YScOS2 (P4/nmm)

YScOS2 was derived from LaInOSe2 (P4/nmm; itself a constructed crystal) by replacing In by Sc, then replacing Se by S, then replacing La by Y.

We optimised the atoms and lattice with plane-wave PBEsol in VASP, keeping the symmetry. We then ran the hybrid HSE06 (VASP) on the result. For comparison we relaxed it with the machine-learned potential MACE-MPA-0 and r2SCAN (VASP).

Computing times, on virtual CPUs of a shared Intel Xeon server
Method | k-points | One run
PBEsol (VASP) | 8×8×2 | 1.8 min on 2 CPUs
r2SCAN (VASP) | 8×8×2 | 88 s on 8 CPUs
MS0 (VASP) | 8×8×2 | 2 min on 8 CPUs
HSE06 (VASP) | 4×4×1 | 4.2 min on 6 CPUs
MACE-MPA-0 | n/a | under 1 s on 1 CPU
One run is the wall time to compute the 10-atom cell from scratch, at fixed geometry with those k-points, plus any analysis of its bands, orbitals and charges, which differs between methods.

The formation energy's elemental references include the S8 molecule.

The crystal is tetragonal (P4/nmm). Its primitive cell in extended XYZ format, in Å:
10
Lattice="3.7236 0 0 0 3.7236 0 0 0 13.0873" pbc="T T T"
O 0 0 0
O 1.862 1.862 0
S 1.862 0 5.36
S 0 1.862 7.728
S 1.862 0 10.408
S 0 1.862 2.679
Sc 1.862 0 8.072
Sc 0 1.862 5.016
Y 1.862 0 1.164
Y 0 1.862 11.923

Y has 4 O at 2.20 Å; Sc has 6 S at 2.34 to 2.71 Å.

Property | Method and value
Band gap (eV) | PBEsol gives 0.00, HSE06 gives 0.64, r2SCAN gives 0.27
Formation energy (eV/atom) | PBEsol gives −2.545, MACE-MPA-0 gives −2.496, r2SCAN gives −2.790
Volume per atom (Å³) | PBEsol gives 18.15, MACE-MPA-0 gives 19.15, r2SCAN gives 18.77
Bulk modulus (GPa) | MACE-MPA-0 gives 84

It has no band gap in PBEsol.

At 0 K, MACE-MPA-0 finds no imaginary vibration in a supercell of 40 atoms.